Relaxed structures from a DFT study of gaseous SnCl4(OMe2); name: tetrachloro(dimethyl ether)tin

They can include metastable forms and fragments. An ion may have rearranged or come apart. Learned potentials proposed many of the starting structures.

The neutral form of SnCl4(OMe2) (2 C, 4 Cl, 6 H, 1 O and 1 Sn atoms, singlet), relaxed in ωB97X-D3(BJ):
14
pbc="F F F"
Sn 1.862 -0.236 0.564
Cl 2.283 -1.007 -1.555
Cl 1.226 1.958 0.855
Cl 4.039 -0.044 1.322
Cl 1.097 -1.827 2.027
C -0.766 0.363 -1.44
O -0.453 -0.325 -0.224
C -1.495 -0.145 0.742
H -0.872 1.444 -1.251
H 0.051 0.184 -2.146
H -1.705 -0.04 -1.853
H -1.219 -0.706 1.64
H -1.611 0.924 0.984
H -2.439 -0.543 0.334

The cation of SnCl4(OMe2) (2 C, 4 Cl, 6 H, 1 O and 1 Sn atoms, charge +1, doublet), relaxed in ωB97X-D3(BJ):
14
pbc="F F F"
Sn -1.047 -0.914 2.299
Cl 1.163 -0.854 2.863
Cl -2.372 -1.832 3.862
Cl -1.624 1.217 1.715
Cl -1.115 -2.05 0.298
C 1.602 0.213 -0.708
O 0.573 1.147 -0.912
C -0.499 0.831 -1.769
H 1.589 -0.008 0.385
H 2.548 0.767 -0.875
H 1.494 -0.686 -1.328
H -1.12 0.095 -1.201
H -0.127 0.323 -2.675
H -1.064 1.753 -1.953

The anion of SnCl4(OMe2) (2 C, 4 Cl, 6 H, 1 O and 1 Sn atoms, charge -1, doublet), relaxed in ωB97X-D3(BJ):
14
pbc="F F F"
Sn 2.084 -0.224 0.64
Cl 1.182 -0.211 2.982
Cl 1.043 -2.214 -0.193
Cl 4.246 -1.152 1.136
Cl 2.688 0.87 -1.535
C -0.851 0.588 -1.41
O -0.586 0.723 -0.027
C -1.58 0.109 0.769
H -1.808 1.08 -1.673
H -0.022 1.064 -1.95
H -0.896 -0.478 -1.698
H -1.288 0.241 1.819
H -2.568 0.579 0.588
H -1.645 -0.973 0.551

The neutral form of SnCl3(OMe2) (2 C, 3 Cl, 6 H, 1 O and 1 Sn atoms, doublet), relaxed in ωB97X-D3(BJ):
13
pbc="F F F"
Sn 1.789 0.72 -0.936
Cl 0.593 2.466 -1.906
Cl 1.872 1.219 1.344
Cl 3.998 1.025 -1.683
C -0.284 -1.595 0.479
O -0.493 -0.456 -0.348
C -1.508 0.408 0.161
H 0.51 -2.199 0.017
H -1.207 -2.197 0.537
H 0.026 -1.294 1.494
H -1.596 1.252 -0.535
H -1.232 0.783 1.162
H -2.468 -0.132 0.215

The cation of SnCl3(OMe2) (2 C, 3 Cl, 6 H, 1 O and 1 Sn atoms, charge +1, singlet), relaxed in ωB97X-D3(BJ):
13
pbc="F F F"
Sn -1.803 0.081 0.531
Cl -1.271 -0.496 2.636
Cl -2.422 2.212 0.216
Cl -2.855 -1.477 -0.69
C 0.755 -1.208 -0.604
O 0.103 0.074 -0.341
C 1.037 1.142 0.015
H 1.254 -1.556 0.312
H -0.025 -1.91 -0.924
H 1.476 -1.052 -1.417
H 0.452 2.063 0.126
H 1.751 1.248 -0.812
H 1.548 0.88 0.953

The anion of SnCl3(OMe2) (2 C, 3 Cl, 6 H, 1 O and 1 Sn atoms, charge -1, singlet), relaxed in ωB97X-D3(BJ):
13
pbc="F F F"
Sn 2.275 2.617 0.203
Cl 0.811 2.193 -1.719
Cl 0.62 2.023 1.913
Cl 3.39 0.435 0.162
C 0.229 -1.383 -0.094
O -1.179 -1.557 -0.164
C -1.852 -0.32 -0.042
H 0.689 -2.378 -0.192
H 0.536 -0.932 0.866
H 0.598 -0.728 -0.903
H -2.932 -0.523 -0.117
H -1.551 0.386 -0.839
H -1.634 0.166 0.928
